Relaxed structures from a DFT study of these cases:
- a 2-atom Ag cluster on bare ZrN(100)
- a single Ag adatom on bare ZrN(100)
- a 3-atom Ag cluster on bare ZrN(100)
- a 4-atom Ag cluster on bare ZrN(100)
- a 5-atom Ag cluster on bare ZrN(100)
- a 6-atom Ag cluster on bare ZrN(100)

They can include metastable forms and reference structures, such as a clean host or a free molecule. Learned potentials proposed many of the starting structures, and made any amorphous part.

A slab (Ag5N52Zr52), relaxed in RPBE with the first 52 atoms held:
109
Lattice="11.6696 0 0 0 11.6696 0 0 0 25.4" pbc="T T F"
N 0 0 2
Zr 2.244 0.449 2
N 4.488 0.898 2
Zr 6.732 1.346 2
N 8.977 1.795 2
Zr 11.221 2.244 2
N 1.795 2.693 2
Zr 4.04 3.142 2
N 6.284 3.591 2
Zr 8.528 4.04 2
N 10.772 4.488 2
Zr 1.346 4.937 2
N 3.591 5.386 2
Zr 5.835 5.835 2
N 8.079 6.284 2
Zr 10.323 6.732 2
N 0.898 7.181 2
Zr 3.142 7.63 2
N 5.386 8.079 2
Zr 7.63 8.528 2
N 9.874 8.977 2
Zr 0.449 9.425 2
N 2.693 9.874 2
Zr 4.937 10.323 2
N 7.181 10.772 2
Zr 9.425 11.221 2
Zr 0 0 4.289
N 2.244 0.449 4.289
Zr 4.488 0.898 4.289
N 6.732 1.346 4.289
Zr 8.977 1.795 4.289
N 11.221 2.244 4.289
Zr 1.795 2.693 4.289
N 4.04 3.142 4.289
Zr 6.284 3.591 4.289
N 8.528 4.04 4.289
Zr 10.772 4.488 4.289
N 1.346 4.937 4.289
Zr 3.591 5.386 4.289
N 5.835 5.835 4.289
Zr 8.079 6.284 4.289
N 10.323 6.732 4.289
Zr 0.898 7.181 4.289
N 3.142 7.63 4.289
Zr 5.386 8.079 4.289
N 7.63 8.528 4.289
Zr 9.874 8.977 4.289
N 0.449 9.425 4.289
Zr 2.693 9.874 4.289
N 4.937 10.323 4.289
Zr 7.181 10.772 4.289
N 9.425 11.221 4.289
Zr 2.245 0.449 6.61
Zr 6.735 1.347 6.624
Zr 11.221 2.245 6.61
Zr 4.036 3.141 6.628
N 6.283 3.588 6.639
Zr 8.528 4.036 6.628
Zr 1.347 4.934 6.624
N 3.588 5.387 6.639
Zr 5.835 5.835 6.629
N 8.081 6.283 6.639
Zr 10.323 6.735 6.624
Zr 3.141 7.634 6.628
N 5.387 8.081 6.639
Zr 7.634 8.529 6.628
Zr 0.449 9.425 6.611
Zr 4.934 10.323 6.624
Zr 9.425 11.221 6.611
N 0 0 6.679
N 4.486 0.897 6.668
N 8.979 1.793 6.676
N 1.793 2.691 6.676
N 10.773 4.486 6.668
N 0.897 7.183 6.668
N 9.877 8.979 6.676
N 2.691 9.877 6.676
N 7.183 10.773 6.668
Zr 6.281 3.596 8.842
Zr 3.596 5.388 8.842
Zr 8.074 6.281 8.842
Zr 5.388 8.074 8.842
Zr 0 0 8.909
N 2.244 0.45 8.868
Zr 4.499 0.903 8.88
Zr 8.965 1.802 8.919
N 11.22 2.244 8.866
Zr 1.802 2.705 8.919
Zr 10.767 4.5 8.88
Zr 0.903 7.17 8.88
Zr 9.867 8.965 8.919
N 0.45 9.425 8.868
Zr 2.705 9.867 8.918
Zr 7.17 10.767 8.88
N 9.426 11.22 8.867
N 6.728 1.348 8.996
N 4.042 3.145 8.995
N 8.525 4.042 8.994
N 1.348 4.941 8.997
N 5.835 5.835 9.012
N 10.322 6.728 8.997
N 3.145 7.628 8.994
N 7.628 8.525 8.994
N 4.941 10.322 8.997
Ag 2.042 0.421 11.468
Ag 11.248 2.048 11.463
Ag 0.413 9.627 11.466
Ag 9.619 11.256 11.462
Ag 11.659 0.004 13.283

A slab (Ag5N52Zr52), relaxed in PBEsol with the first 52 atoms held:
109
Lattice="11.6696 0 0 0 11.6696 0 0 0 25.4" pbc="T T F"
N 0 0 2
Zr 2.244 0.449 2
N 4.488 0.898 2
Zr 6.732 1.346 2
N 8.977 1.795 2
Zr 11.221 2.244 2
N 1.795 2.693 2
Zr 4.04 3.142 2
N 6.284 3.591 2
Zr 8.528 4.04 2
N 10.772 4.488 2
Zr 1.346 4.937 2
N 3.591 5.386 2
Zr 5.835 5.835 2
N 8.079 6.284 2
Zr 10.323 6.732 2
N 0.898 7.181 2
Zr 3.142 7.63 2
N 5.386 8.079 2
Zr 7.63 8.528 2
N 9.874 8.977 2
Zr 0.449 9.425 2
N 2.693 9.874 2
Zr 4.937 10.323 2
N 7.181 10.772 2
Zr 9.425 11.221 2
Zr 0 0 4.289
N 2.244 0.449 4.289
Zr 4.488 0.898 4.289
N 6.732 1.346 4.289
Zr 8.977 1.795 4.289
N 11.221 2.244 4.289
Zr 1.795 2.693 4.289
N 4.04 3.142 4.289
Zr 6.284 3.591 4.289
N 8.528 4.04 4.289
Zr 10.772 4.488 4.289
N 1.346 4.937 4.289
Zr 3.591 5.386 4.289
N 5.835 5.835 4.289
Zr 8.079 6.284 4.289
N 10.323 6.732 4.289
Zr 0.898 7.181 4.289
N 3.142 7.63 4.289
Zr 5.386 8.079 4.289
N 7.63 8.528 4.289
Zr 9.874 8.977 4.289
N 0.449 9.425 4.289
Zr 2.693 9.874 4.289
N 4.937 10.323 4.289
Zr 7.181 10.772 4.289
N 9.425 11.221 4.289
Zr 2.247 0.449 6.548
Zr 11.22 2.247 6.548
Zr 0.449 9.422 6.548
Zr 9.422 11.22 6.548
N 0 0 6.607
N 4.487 0.897 6.606
Zr 6.734 1.348 6.556
N 8.979 1.794 6.616
N 1.794 2.691 6.616
Zr 4.038 3.143 6.56
N 6.283 3.589 6.58
Zr 8.527 4.038 6.56
N 10.773 4.487 6.606
Zr 1.348 4.936 6.556
N 3.589 5.387 6.58
Zr 5.835 5.835 6.56
N 8.08 6.283 6.58
Zr 10.322 6.734 6.556
N 0.897 7.183 6.606
Zr 3.143 7.632 6.56
N 5.387 8.08 6.58
Zr 7.632 8.527 6.56
N 9.876 8.979 6.616
N 2.691 9.876 6.616
Zr 4.936 10.322 6.556
N 7.183 10.773 6.606
Zr 6.279 3.598 8.737
Zr 3.599 5.391 8.737
Zr 8.071 6.279 8.737
Zr 5.391 8.071 8.737
Zr 0 0 8.782
N 2.259 0.453 8.756
Zr 4.506 0.905 8.771
Zr 8.951 1.812 8.809
N 11.216 2.259 8.756
Zr 1.812 2.719 8.809
Zr 10.764 4.506 8.771
Zr 0.905 7.164 8.771
Zr 9.858 8.951 8.809
N 0.453 9.41 8.757
Zr 2.719 9.858 8.809
Zr 7.164 10.765 8.771
N 9.41 11.216 8.757
N 6.727 1.35 8.873
N 4.043 3.147 8.872
N 8.522 4.043 8.872
N 1.35 4.943 8.873
N 5.835 5.835 8.887
N 10.32 6.727 8.873
N 3.147 7.627 8.872
N 7.626 8.523 8.872
N 4.943 10.32 8.873
Ag 1.989 0.402 11.068
Ag 11.27 1.99 11.068
Ag 0.401 9.682 11.068
Ag 9.682 11.27 11.068
Ag 0.001 0.001 12.792

A slab (Ag6N52Zr52), relaxed in r2SCAN+rVV10 with the first 52 atoms held:
110
Lattice="11.6696 0 0 0 11.6696 0 0 0 25.4" pbc="T T F"
N 0 0 2
Zr 2.244 0.449 2
N 4.488 0.898 2
Zr 6.732 1.346 2
N 8.977 1.795 2
Zr 11.221 2.244 2
N 1.795 2.693 2
Zr 4.04 3.142 2
N 6.284 3.591 2
Zr 8.528 4.04 2
N 10.772 4.488 2
Zr 1.346 4.937 2
N 3.591 5.386 2
Zr 5.835 5.835 2
N 8.079 6.284 2
Zr 10.323 6.732 2
N 0.898 7.181 2
Zr 3.142 7.63 2
N 5.386 8.079 2
Zr 7.63 8.528 2
N 9.874 8.977 2
Zr 0.449 9.425 2
N 2.693 9.874 2
Zr 4.937 10.323 2
N 7.181 10.772 2
Zr 9.425 11.221 2
Zr 0 0 4.289
N 2.244 0.449 4.289
Zr 4.488 0.898 4.289
N 6.732 1.346 4.289
Zr 8.977 1.795 4.289
N 11.221 2.244 4.289
Zr 1.795 2.693 4.289
N 4.04 3.142 4.289
Zr 6.284 3.591 4.289
N 8.528 4.04 4.289
Zr 10.772 4.488 4.289
N 1.346 4.937 4.289
Zr 3.591 5.386 4.289
N 5.835 5.835 4.289
Zr 8.079 6.284 4.289
N 10.323 6.732 4.289
Zr 0.898 7.181 4.289
N 3.142 7.63 4.289
Zr 5.386 8.079 4.289
N 7.63 8.528 4.289
Zr 9.874 8.977 4.289
N 0.449 9.425 4.289
Zr 2.693 9.874 4.289
N 4.937 10.323 4.289
Zr 7.181 10.772 4.289
N 9.425 11.221 4.289
Zr 2.251 0.447 6.578
N 4.487 0.895 6.649
Zr 6.725 1.331 6.573
N 8.979 1.794 6.625
Zr 11.239 2.233 6.58
Zr 4.035 3.128 6.576
N 6.28 3.588 6.617
Zr 8.529 4.04 6.58
N 10.775 4.48 6.619
Zr 1.352 4.922 6.583
N 3.591 5.386 6.62
Zr 5.83 5.85 6.583
N 8.076 6.292 6.62
Zr 10.322 6.732 6.58
N 0.901 7.184 6.618
Zr 3.147 7.643 6.577
Zr 7.612 8.539 6.58
N 9.872 8.978 6.625
Zr 0.456 9.441 6.573
N 2.694 9.877 6.649
Zr 4.931 10.325 6.578
Zr 9.425 11.221 6.584
N 0.004 -0.001 6.658
N 1.801 2.684 6.669
N 5.381 8.088 6.668
N 7.177 10.773 6.659
N 2.257 0.433 8.775
N 6.755 1.381 8.849
Zr 8.975 1.796 8.796
N 11.198 2.256 8.846
Zr 6.285 3.598 8.785
Zr 10.774 4.49 8.792
Zr 3.591 5.386 8.789
Zr 8.076 6.282 8.793
Zr 0.897 7.175 8.786
N 7.653 8.516 8.847
Zr 9.876 8.976 8.796
N 0.426 9.391 8.847
N 4.924 10.338 8.775
Zr 11.666 -0.001 8.896
Zr 4.503 0.904 8.909
Zr 1.81 2.691 8.904
N 4.051 3.162 8.861
N 8.53 4.039 8.926
N 1.352 4.932 8.921
N 5.83 5.839 8.921
N 10.321 6.733 8.926
N 3.13 7.609 8.861
Zr 5.37 8.08 8.904
Zr 2.68 9.869 8.908
Zr 7.185 10.773 8.896
N 9.425 11.221 8.902
Ag 5.834 0.19 11.512
Ag 3.213 0.946 11.547
Ag 0.559 1.535 11.461
Ag 6.613 9.217 11.462
Ag 3.958 9.796 11.549
Ag 1.336 10.555 11.506

A slab (Ag6N52Zr52), relaxed in r2SCAN+rVV10 with the first 52 atoms held:
110
Lattice="11.6696 0 0 0 11.6696 0 0 0 25.4" pbc="T T F"
N 0 0 2
Zr 2.244 0.449 2
N 4.488 0.898 2
Zr 6.732 1.346 2
N 8.977 1.795 2
Zr 11.221 2.244 2
N 1.795 2.693 2
Zr 4.04 3.142 2
N 6.284 3.591 2
Zr 8.528 4.04 2
N 10.772 4.488 2
Zr 1.346 4.937 2
N 3.591 5.386 2
Zr 5.835 5.835 2
N 8.079 6.284 2
Zr 10.323 6.732 2
N 0.898 7.181 2
Zr 3.142 7.63 2
N 5.386 8.079 2
Zr 7.63 8.528 2
N 9.874 8.977 2
Zr 0.449 9.425 2
N 2.693 9.874 2
Zr 4.937 10.323 2
N 7.181 10.772 2
Zr 9.425 11.221 2
Zr 0 0 4.289
N 2.244 0.449 4.289
Zr 4.488 0.898 4.289
N 6.732 1.346 4.289
Zr 8.977 1.795 4.289
N 11.221 2.244 4.289
Zr 1.795 2.693 4.289
N 4.04 3.142 4.289
Zr 6.284 3.591 4.289
N 8.528 4.04 4.289
Zr 10.772 4.488 4.289
N 1.346 4.937 4.289
Zr 3.591 5.386 4.289
N 5.835 5.835 4.289
Zr 8.079 6.284 4.289
N 10.323 6.732 4.289
Zr 0.898 7.181 4.289
N 3.142 7.63 4.289
Zr 5.386 8.079 4.289
N 7.63 8.528 4.289
Zr 9.874 8.977 4.289
N 0.449 9.425 4.289
Zr 2.693 9.874 4.289
N 4.937 10.323 4.289
Zr 7.181 10.772 4.289
N 9.425 11.221 4.289
Zr 2.251 0.447 6.578
N 4.488 0.895 6.65
Zr 6.726 1.331 6.572
N 8.979 1.794 6.63
Zr 11.238 2.234 6.579
Zr 4.035 3.129 6.576
N 6.28 3.587 6.617
Zr 8.529 4.041 6.582
N 10.775 4.48 6.618
Zr 1.351 4.922 6.583
N 3.591 5.386 6.621
Zr 5.83 5.85 6.584
N 8.076 6.292 6.619
Zr 10.322 6.731 6.581
N 0.901 7.185 6.617
Zr 3.147 7.643 6.575
Zr 7.612 8.538 6.578
N 9.872 8.978 6.626
Zr 0.456 9.441 6.571
N 2.694 9.877 6.649
Zr 4.93 10.325 6.578
Zr 9.426 11.221 6.584
N 0.005 -0.001 6.66
N 1.8 2.684 6.667
N 5.381 8.088 6.667
N 7.177 10.773 6.658
N 2.26 0.434 8.772
N 6.756 1.381 8.841
Zr 8.976 1.797 8.801
N 11.199 2.255 8.844
Zr 6.285 3.6 8.786
Zr 10.774 4.492 8.792
Zr 3.591 5.386 8.789
Zr 8.076 6.282 8.793
Zr 0.896 7.172 8.784
N 7.653 8.516 8.842
Zr 9.877 8.974 8.795
N 0.426 9.391 8.842
N 4.924 10.34 8.773
Zr 11.665 -0.001 8.897
Zr 4.501 0.902 8.91
Zr 1.811 2.692 8.903
N 4.05 3.162 8.857
N 8.531 4.039 8.926
N 1.351 4.932 8.92
N 5.83 5.841 8.922
N 10.32 6.733 8.927
N 3.13 7.61 8.859
Zr 5.37 8.08 8.903
Zr 2.679 9.868 8.909
Zr 7.187 10.771 8.895
N 9.428 11.22 8.902
Ag 5.879 0.21 11.5
Ag 0.583 1.567 11.455
Ag 6.64 9.217 11.452
Ag 3.992 9.832 11.537
Ag 1.371 10.598 11.509
Ag 3.252 0.986 11.559

A slab (Ag6N52Zr52), relaxed in r2SCAN+rVV10 with the first 52 atoms held:
110
Lattice="11.6696 0 0 0 11.6696 0 0 0 25.4" pbc="T T F"
N 0 0 2
Zr 2.244 0.449 2
N 4.488 0.898 2
Zr 6.732 1.346 2
N 8.977 1.795 2
Zr 11.221 2.244 2
N 1.795 2.693 2
Zr 4.04 3.142 2
N 6.284 3.591 2
Zr 8.528 4.04 2
N 10.772 4.488 2
Zr 1.346 4.937 2
N 3.591 5.386 2
Zr 5.835 5.835 2
N 8.079 6.284 2
Zr 10.323 6.732 2
N 0.898 7.181 2
Zr 3.142 7.63 2
N 5.386 8.079 2
Zr 7.63 8.528 2
N 9.874 8.977 2
Zr 0.449 9.425 2
N 2.693 9.874 2
Zr 4.937 10.323 2
N 7.181 10.772 2
Zr 9.425 11.221 2
Zr 0 0 4.289
N 2.244 0.449 4.289
Zr 4.488 0.898 4.289
N 6.732 1.346 4.289
Zr 8.977 1.795 4.289
N 11.221 2.244 4.289
Zr 1.795 2.693 4.289
N 4.04 3.142 4.289
Zr 6.284 3.591 4.289
N 8.528 4.04 4.289
Zr 10.772 4.488 4.289
N 1.346 4.937 4.289
Zr 3.591 5.386 4.289
N 5.835 5.835 4.289
Zr 8.079 6.284 4.289
N 10.323 6.732 4.289
Zr 0.898 7.181 4.289
N 3.142 7.63 4.289
Zr 5.386 8.079 4.289
N 7.63 8.528 4.289
Zr 9.874 8.977 4.289
N 0.449 9.425 4.289
Zr 2.693 9.874 4.289
N 4.937 10.323 4.289
Zr 7.181 10.772 4.289
N 9.425 11.221 4.289
Zr 2.243 0.45 6.576
Zr 6.737 1.343 6.58
Zr 11.212 2.238 6.576
N 1.79 2.69 6.612
Zr 4.038 3.134 6.577
N 6.284 3.59 6.641
Zr 8.53 4.04 6.574
N 10.769 4.49 6.613
Zr 1.345 4.938 6.585
N 3.596 5.383 6.607
Zr 5.837 5.845 6.573
Zr 10.317 6.74 6.574
N 0.893 7.187 6.616
Zr 3.148 7.629 6.579
Zr 7.626 8.526 6.577
N 9.875 8.977 6.644
Zr 0.442 9.427 6.571
N 2.694 9.876 6.641
Zr 4.94 10.323 6.581
Zr 9.425 11.225 6.577
N 11.663 -0.001 6.662
N 4.492 0.893 6.672
N 8.975 1.793 6.659
N 8.075 6.29 6.659
N 5.39 8.082 6.658
N 7.18 10.773 6.656
N 6.732 1.383 8.796
Zr 1.785 2.703 8.786
Zr 6.275 3.615 8.812
Zr 10.781 4.5 8.786
Zr 3.577 5.377 8.782
Zr 0.903 7.171 8.792
N 7.662 8.568 8.774
Zr 2.669 9.867 8.815
N 4.904 10.309 8.797
N 9.401 11.179 8.775
Zr 0.002 0.008 8.865
N 2.238 0.448 8.916
Zr 4.464 0.915 8.888
Zr 9.005 1.832 8.899
N 11.235 2.268 8.868
N 4.04 3.138 8.913
N 8.53 4.05 8.916
N 1.341 4.937 8.936
N 5.82 5.813 8.871
Zr 8.082 6.279 8.863
N 10.327 6.718 8.877
N 3.139 7.626 8.917
Zr 5.361 8.037 8.899
Zr 9.896 8.966 8.888
N 0.464 9.427 8.879
Zr 7.219 10.747 8.868
Ag 6.825 1.018 11.147
Ag 5.281 10.346 11.148
Ag 9.549 0.169 11.281
Ag 7.135 8.191 11.266
Ag 9.766 9.067 11.798
Ag 7.555 10.53 12.577

A slab (Ag6N52Zr52), relaxed in r2SCAN+rVV10 with the first 52 atoms held:
110
Lattice="11.6696 0 0 0 11.6696 0 0 0 25.4" pbc="T T F"
N 0 0 2
Zr 2.244 0.449 2
N 4.488 0.898 2
Zr 6.732 1.346 2
N 8.977 1.795 2
Zr 11.221 2.244 2
N 1.795 2.693 2
Zr 4.04 3.142 2
N 6.284 3.591 2
Zr 8.528 4.04 2
N 10.772 4.488 2
Zr 1.346 4.937 2
N 3.591 5.386 2
Zr 5.835 5.835 2
N 8.079 6.284 2
Zr 10.323 6.732 2
N 0.898 7.181 2
Zr 3.142 7.63 2
N 5.386 8.079 2
Zr 7.63 8.528 2
N 9.874 8.977 2
Zr 0.449 9.425 2
N 2.693 9.874 2
Zr 4.937 10.323 2
N 7.181 10.772 2
Zr 9.425 11.221 2
Zr 0 0 4.289
N 2.244 0.449 4.289
Zr 4.488 0.898 4.289
N 6.732 1.346 4.289
Zr 8.977 1.795 4.289
N 11.221 2.244 4.289
Zr 1.795 2.693 4.289
N 4.04 3.142 4.289
Zr 6.284 3.591 4.289
N 8.528 4.04 4.289
Zr 10.772 4.488 4.289
N 1.346 4.937 4.289
Zr 3.591 5.386 4.289
N 5.835 5.835 4.289
Zr 8.079 6.284 4.289
N 10.323 6.732 4.289
Zr 0.898 7.181 4.289
N 3.142 7.63 4.289
Zr 5.386 8.079 4.289
N 7.63 8.528 4.289
Zr 9.874 8.977 4.289
N 0.449 9.425 4.289
Zr 2.693 9.874 4.289
N 4.937 10.323 4.289
Zr 7.181 10.772 4.289
N 9.425 11.221 4.289
Zr 2.235 0.447 6.579
N 4.485 0.895 6.609
Zr 6.733 1.339 6.579
N 8.978 1.796 6.643
Zr 11.22 2.248 6.578
N 1.791 2.697 6.615
Zr 4.038 3.142 6.583
N 6.289 3.591 6.612
Zr 8.531 4.049 6.574
Zr 1.338 4.946 6.577
N 3.588 5.389 6.614
Zr 5.841 5.837 6.574
N 8.081 6.286 6.644
Zr 10.322 6.736 6.577
N 0.896 7.184 6.644
Zr 3.139 7.629 6.571
N 5.39 8.081 6.645
Zr 7.63 8.533 6.574
Zr 0.447 9.428 6.574
N 2.69 9.874 6.645
Zr 4.943 10.324 6.577
Zr 9.428 11.217 6.587
N 11.666 -0.001 6.672
N 10.769 4.497 6.671
N 9.874 8.977 6.663
N 7.185 10.769 6.669
Zr 4.478 0.907 8.785
Zr 8.971 1.824 8.815
Zr 1.803 2.705 8.788
Zr 6.271 3.586 8.787
Zr 3.597 5.378 8.788
N 10.316 6.761 8.794
Zr 5.366 8.072 8.831
N 7.638 8.501 8.774
N 0.456 9.402 8.776
Zr 2.714 9.884 8.83
N 9.419 11.265 8.808
Zr 0.023 0.025 8.899
N 2.245 0.458 8.901
N 6.732 1.346 8.914
N 11.22 2.254 8.915
N 4.036 3.146 8.933
N 8.52 4.021 8.875
Zr 10.772 4.515 8.876
N 1.362 4.921 8.871
N 5.823 5.83 8.893
Zr 8.058 6.257 8.882
Zr 0.929 7.169 8.882
N 3.156 7.63 8.898
Zr 9.882 8.931 8.876
N 4.929 10.328 8.904
Zr 7.149 10.791 8.899
Ag 9.479 10.828 11.146
Ag 7.652 8.687 11.154
Ag 0.331 9.564 11.159
Ag 8.957 6.189 11.634
Ag 0.054 6.739 11.604
Ag 9.934 8.583 12.565

A slab (Ag6N52Zr52), relaxed in RPBE with the first 52 atoms held:
110
Lattice="11.6696 0 0 0 11.6696 0 0 0 25.4" pbc="T T F"
N 0 0 2
Zr 2.244 0.449 2
N 4.488 0.898 2
Zr 6.732 1.346 2
N 8.977 1.795 2
Zr 11.221 2.244 2
N 1.795 2.693 2
Zr 4.04 3.142 2
N 6.284 3.591 2
Zr 8.528 4.04 2
N 10.772 4.488 2
Zr 1.346 4.937 2
N 3.591 5.386 2
Zr 5.835 5.835 2
N 8.079 6.284 2
Zr 10.323 6.732 2
N 0.898 7.181 2
Zr 3.142 7.63 2
N 5.386 8.079 2
Zr 7.63 8.528 2
N 9.874 8.977 2
Zr 0.449 9.425 2
N 2.693 9.874 2
Zr 4.937 10.323 2
N 7.181 10.772 2
Zr 9.425 11.221 2
Zr 0 0 4.289
N 2.244 0.449 4.289
Zr 4.488 0.898 4.289
N 6.732 1.346 4.289
Zr 8.977 1.795 4.289
N 11.221 2.244 4.289
Zr 1.795 2.693 4.289
N 4.04 3.142 4.289
Zr 6.284 3.591 4.289
N 8.528 4.04 4.289
Zr 10.772 4.488 4.289
N 1.346 4.937 4.289
Zr 3.591 5.386 4.289
N 5.835 5.835 4.289
Zr 8.079 6.284 4.289
N 10.323 6.732 4.289
Zr 0.898 7.181 4.289
N 3.142 7.63 4.289
Zr 5.386 8.079 4.289
N 7.63 8.528 4.289
Zr 9.874 8.977 4.289
N 0.449 9.425 4.289
Zr 2.693 9.874 4.289
N 4.937 10.323 4.289
Zr 7.181 10.772 4.289
N 9.425 11.221 4.289
Zr 2.253 0.445 6.624
Zr 6.722 1.333 6.617
N 8.977 1.794 6.647
Zr 11.236 2.235 6.616
Zr 4.036 3.128 6.621
N 6.28 3.587 6.642
Zr 8.528 4.04 6.619
N 10.775 4.481 6.644
Zr 1.352 4.925 6.624
N 3.591 5.386 6.646
Zr 5.829 5.847 6.625
N 8.076 6.291 6.644
Zr 10.323 6.732 6.619
N 0.901 7.184 6.642
Zr 3.145 7.644 6.621
Zr 7.615 8.537 6.616
N 9.874 8.978 6.647
Zr 0.459 9.439 6.617
Zr 4.928 10.326 6.624
Zr 9.425 11.221 6.626
N 0.006 -0.001 6.688
N 4.486 0.894 6.685
N 1.8 2.684 6.695
N 5.382 8.088 6.695
N 2.695 9.878 6.685
N 7.176 10.773 6.688
Zr 8.973 1.798 8.842
Zr 6.285 3.601 8.838
Zr 10.773 4.492 8.842
Zr 3.591 5.386 8.841
Zr 8.078 6.28 8.842
Zr 0.896 7.171 8.837
Zr 9.878 8.974 8.842
Zr 11.664 0.008 8.946
N 2.253 0.437 8.861
N 6.754 1.376 8.928
N 11.2 2.255 8.912
N 4.05 3.161 8.944
N 3.132 7.611 8.945
N 7.651 8.517 8.911
N 0.427 9.396 8.928
N 4.928 10.335 8.862
Zr 7.187 10.764 8.945
Zr 4.503 0.904 8.977
Zr 1.802 2.692 8.95
N 8.53 4.038 9.002
N 1.349 4.934 9.002
N 5.832 5.839 9.003
N 10.32 6.733 9.002
Zr 5.38 8.08 8.95
Zr 2.678 9.868 8.977
N 9.426 11.221 8.989
Ag 5.869 0.184 11.727
Ag 0.505 1.635 11.714
Ag 6.681 9.144 11.713
Ag 1.319 10.597 11.727
Ag 3.248 1.058 11.767
Ag 3.939 9.724 11.765

A slab (Ag6N52Zr52), relaxed in PBEsol with the first 52 atoms held:
110
Lattice="11.6696 0 0 0 11.6696 0 0 0 25.4" pbc="T T F"
N 0 0 2
Zr 2.244 0.449 2
N 4.488 0.898 2
Zr 6.732 1.346 2
N 8.977 1.795 2
Zr 11.221 2.244 2
N 1.795 2.693 2
Zr 4.04 3.142 2
N 6.284 3.591 2
Zr 8.528 4.04 2
N 10.772 4.488 2
Zr 1.346 4.937 2
N 3.591 5.386 2
Zr 5.835 5.835 2
N 8.079 6.284 2
Zr 10.323 6.732 2
N 0.898 7.181 2
Zr 3.142 7.63 2
N 5.386 8.079 2
Zr 7.63 8.528 2
N 9.874 8.977 2
Zr 0.449 9.425 2
N 2.693 9.874 2
Zr 4.937 10.323 2
N 7.181 10.772 2
Zr 9.425 11.221 2
Zr 0 0 4.289
N 2.244 0.449 4.289
Zr 4.488 0.898 4.289
N 6.732 1.346 4.289
Zr 8.977 1.795 4.289
N 11.221 2.244 4.289
Zr 1.795 2.693 4.289
N 4.04 3.142 4.289
Zr 6.284 3.591 4.289
N 8.528 4.04 4.289
Zr 10.772 4.488 4.289
N 1.346 4.937 4.289
Zr 3.591 5.386 4.289
N 5.835 5.835 4.289
Zr 8.079 6.284 4.289
N 10.323 6.732 4.289
Zr 0.898 7.181 4.289
N 3.142 7.63 4.289
Zr 5.386 8.079 4.289
N 7.63 8.528 4.289
Zr 9.874 8.977 4.289
N 0.449 9.425 4.289
Zr 2.693 9.874 4.289
N 4.937 10.323 4.289
Zr 7.181 10.772 4.289
N 9.425 11.221 4.289
N 0.005 0 6.62
Zr 2.251 0.448 6.555
N 4.487 0.894 6.611
Zr 6.725 1.331 6.554
N 8.978 1.794 6.59
Zr 11.238 2.235 6.559
N 1.801 2.684 6.628
Zr 4.036 3.129 6.555
N 6.281 3.588 6.585
Zr 8.529 4.04 6.556
N 10.775 4.482 6.587
Zr 1.351 4.923 6.56
N 3.591 5.386 6.586
Zr 5.83 5.849 6.561
N 8.076 6.29 6.587
Zr 10.322 6.731 6.556
N 0.9 7.184 6.584
Zr 3.146 7.643 6.555
N 5.381 8.088 6.629
Zr 7.613 8.537 6.559
N 9.872 8.978 6.59
Zr 0.457 9.441 6.553
N 2.694 9.878 6.611
Zr 4.93 10.324 6.555
N 7.176 10.773 6.619
Zr 9.425 11.221 6.562
N 2.259 0.436 8.742
Zr 8.975 1.798 8.742
Zr 6.284 3.599 8.735
Zr 10.774 4.49 8.741
Zr 3.59 5.386 8.738
Zr 8.076 6.282 8.741
Zr 0.896 7.173 8.734
Zr 9.877 8.974 8.742
N 4.924 10.338 8.744
Zr 11.664 0 8.832
Zr 4.5 0.902 8.844
N 6.759 1.385 8.822
N 11.195 2.259 8.82
Zr 1.812 2.692 8.837
N 4.051 3.167 8.829
N 3.13 7.606 8.83
Zr 5.37 8.08 8.838
N 7.656 8.512 8.82
N 0.422 9.388 8.822
Zr 2.679 9.868 8.844
Zr 7.187 10.771 8.832
N 8.53 4.041 8.881
N 1.35 4.934 8.88
N 5.831 5.839 8.881
N 10.321 6.731 8.882
N 9.427 11.221 8.868
Ag 5.84 0.197 11.42
Ag 0.594 1.562 11.372
Ag 6.612 9.231 11.372
Ag 1.378 10.605 11.425
Ag 3.238 0.966 11.48
Ag 3.978 9.844 11.463
